Relaxed structures from a DFT study of SiH4 adsorbed on Ge(100)-(2×1), with one SH and one H on each dimer, and every SH on the same side of the row

They can include metastable forms and reference structures, such as a clean host or a free molecule. Learned potentials proposed many of the starting structures, and made any amorphous part.

A slab (Ge56H28S4Si), relaxed in r2SCAN+rVV10 with the first 32 atoms held:
89
Lattice="11.3135 0 0 0 11.3135 0 0 0 29" pbc="T T F"
H 3.677 0.849 5.008
H 9.332 0.846 5.002
H 4.809 1.98 5.006
H 10.468 1.982 5.001
H 0.847 3.673 5.001
H 6.505 3.678 5.008
H 1.982 4.81 5.002
H 7.637 4.81 5.006
H 3.675 6.502 5
H 9.333 6.506 5.008
H 4.812 7.638 5.001
H 10.465 7.64 5.005
H 0.85 9.334 5.009
H 6.503 9.33 5.001
H 1.98 10.467 5.006
H 7.641 10.466 5
Ge 2.828 0 5.938
Ge 8.485 0 5.938
Ge 0 2.828 5.938
Ge 5.657 2.828 5.938
Ge 2.828 5.657 5.938
Ge 8.485 5.657 5.938
Ge 0 8.485 5.938
Ge 5.657 8.485 5.938
Ge 1.414 1.414 7.353
Ge 7.071 1.414 7.353
Ge 4.243 4.243 7.353
Ge 9.899 4.243 7.353
Ge 1.414 7.071 7.353
Ge 7.071 7.071 7.353
Ge 4.243 9.899 7.353
Ge 9.899 9.899 7.353
Ge 11.292 0.018 8.763
Ge 8.508 2.805 8.757
Ge 2.806 2.853 8.759
Ge 0.022 5.635 8.758
Ge 5.632 5.679 8.76
Ge 2.847 8.466 8.758
Ge 8.467 8.507 8.761
Ge 5.677 11.293 8.757
Ge 4.242 1.417 10.083
Ge 7.069 4.239 10.081
Ge 9.906 7.072 10.089
Ge 1.415 9.896 10.094
Ge 7.071 9.901 10.249
Ge 9.898 1.414 10.253
Ge 1.412 4.245 10.255
Ge 4.235 7.072 10.252
Ge 2.833 0.002 11.449
Ge 8.488 5.65 11.44
Ge 5.666 2.818 11.451
Ge 0.017 8.468 11.467
Ge 8.479 0.003 11.712
Ge 11.309 2.831 11.711
Ge 2.82 5.664 11.718
Ge 5.648 8.494 11.701
Ge 1.493 1.339 12.997
Ge 6.987 1.484 13.022
Ge 4.314 4.16 12.986
Ge 9.819 4.324 13.003
Ge 7.145 6.998 12.977
Ge 9.978 9.821 12.989
Ge 4.171 9.99 13.004
Ge 1.34 7.141 13.055
Ge 6.206 5.108 14.23
Ge 9.004 7.961 14.246
Ge 5.127 0.526 14.289
Ge 3.352 2.307 14.264
Ge 7.974 3.339 14.269
Ge 10.769 6.171 14.288
Ge 2.318 9.03 14.272
Ge 0.526 10.789 14.26
H 5.49 0.153 15.733
H 8.322 3.006 15.727
H 11.072 5.755 15.733
H 2.739 8.725 15.718
H 4.895 6.56 16.144
S 11.285 0.188 16.307
S 2.649 2.932 16.294
S 8.389 8.715 16.268
S 5.775 5.574 16.404
H 3.685 3.778 16.487
H 2.277 6.263 16.546
H 7.761 7.573 16.621
H 10.679 10.35 16.661
H 0.609 7.891 17.196
Si 1.621 6.929 17.698
H 0.963 5.907 18.545
H 2.647 7.658 18.483

A slab (Ge56H28S4Si), relaxed in r2SCAN+rVV10 with the first 32 atoms held:
89
Lattice="11.3135 0 0 0 11.3135 0 0 0 29" pbc="T T F"
H 3.677 0.849 5.008
H 9.332 0.846 5.002
H 4.809 1.98 5.006
H 10.468 1.982 5.001
H 0.847 3.673 5.001
H 6.505 3.678 5.008
H 1.982 4.81 5.002
H 7.637 4.81 5.006
H 3.675 6.502 5
H 9.333 6.506 5.008
H 4.812 7.638 5.001
H 10.465 7.64 5.005
H 0.85 9.334 5.009
H 6.503 9.33 5.001
H 1.98 10.467 5.006
H 7.641 10.466 5
Ge 2.828 0 5.938
Ge 8.485 0 5.938
Ge 0 2.828 5.938
Ge 5.657 2.828 5.938
Ge 2.828 5.657 5.938
Ge 8.485 5.657 5.938
Ge 0 8.485 5.938
Ge 5.657 8.485 5.938
Ge 1.414 1.414 7.353
Ge 7.071 1.414 7.353
Ge 4.243 4.243 7.353
Ge 9.899 4.243 7.353
Ge 1.414 7.071 7.353
Ge 7.071 7.071 7.353
Ge 4.243 9.899 7.353
Ge 9.899 9.899 7.353
Ge 11.289 0.022 8.761
Ge 2.81 2.85 8.762
Ge 8.507 2.806 8.757
Ge 0.023 5.634 8.756
Ge 5.635 5.676 8.762
Ge 2.848 8.465 8.756
Ge 8.462 8.51 8.76
Ge 5.677 11.294 8.758
Ge 4.247 1.415 10.092
Ge 7.071 4.235 10.089
Ge 9.904 7.074 10.079
Ge 1.414 9.9 10.085
Ge 4.237 7.07 10.25
Ge 9.896 1.417 10.256
Ge 1.415 4.243 10.253
Ge 7.068 9.904 10.253
Ge 8.494 5.654 11.438
Ge 0.011 8.475 11.45
Ge 2.83 11.31 11.45
Ge 5.673 2.813 11.467
Ge 8.475 0.009 11.716
Ge 11.312 2.834 11.711
Ge 2.823 5.662 11.716
Ge 5.643 8.492 11.703
Ge 1.493 1.339 12.995
Ge 4.32 4.162 12.993
Ge 9.828 4.335 13.002
Ge 7.147 6.999 12.973
Ge 1.334 7.149 13.027
Ge 9.977 9.824 12.977
Ge 4.158 9.981 13.009
Ge 6.992 1.481 13.053
Ge 6.212 5.116 14.238
Ge 9.008 7.965 14.238
Ge 5.112 0.513 14.294
Ge 3.347 2.311 14.27
Ge 7.991 3.355 14.275
Ge 10.783 6.186 14.287
Ge 2.299 9.018 14.277
Ge 0.517 10.793 14.255
H 5.444 0.077 15.727
H 8.406 3.057 15.722
H 11.131 5.821 15.737
H 2.67 8.657 15.726
H 5.046 6.748 16.085
S 11.245 0.227 16.282
S 2.622 2.964 16.285
S 8.391 8.742 16.253
S 5.757 5.647 16.394
H 3.644 3.828 16.472
H 7.816 7.585 16.643
H 10.594 10.413 16.633
H 5.956 2.541 16.701
H 7.642 0.866 17.147
Si 6.684 1.812 17.769
H 5.708 1.068 18.599
H 7.421 2.793 18.602
